Relaxed crystal structures

NiCoO3 (R-3), relaxed in r2SCAN+rVV10:
{"group": "R-3", "cell": {"a": 4.792, "c": 13.059}, "sites": [["Ni", "6c", 0, 0, 0.3525], ["Co", "6c", 0, 0, 0.1549], ["O", "18f", 0.3093, 0.0104, 0.2471]]}

NiPdO3 (R-3), relaxed in r2SCAN+rVV10:
{"group": "R-3", "cell": {"a": 5.067, "c": 13.615}, "sites": [["Ni", "6c", 0, 0, 0.3556], ["Pd", "6c", 0, 0, 0.1558], ["O", "18f", 0.3054, 0.0023, 0.251]]}

NiBO3 (R-3), relaxed in r2SCAN+rVV10:
{"group": "R-3", "cell": {"a": 4.495, "c": 13.984}, "sites": [["Ni", "3a", 0, 0, 0], ["Ni", "3b", 0, 0, 0.5], ["B", "6c", 0, 0, 0.2436], ["O", "18f", 0.2991, -0.0124, 0.2463]]}

NiAlO3 (R3), relaxed in r2SCAN+rVV10:
{"group": "R3", "cell": {"a": 4.795, "c": 13.103}, "sites": [["Ni", "3a", 0, 0, 0.352], ["Ni", "3a", 0, 0, 0.8427], ["Al", "3a", 0, 0, 0.1526], ["Al", "3a", 0, 0, 0.6455], ["O", "9b", 0.3104, -0.0038, 0.2457], ["O", "9b", 0.693, 0.9788, 0.7495]]}

NiCoO3 (R3), relaxed in r2SCAN+rVV10:
{"group": "R3", "cell": {"a": 4.792, "c": 12.967}, "sites": [["Ni", "3a", 0, 0, 0.352], ["Ni", "3a", 0, 0, 0.8471], ["Co", "3a", 0, 0, 0.1543], ["Co", "3a", 0, 0, 0.652], ["O", "9b", 0.3061, -0.0041, 0.2493], ["O", "9b", 0.6947, 0.9892, 0.7516]]}
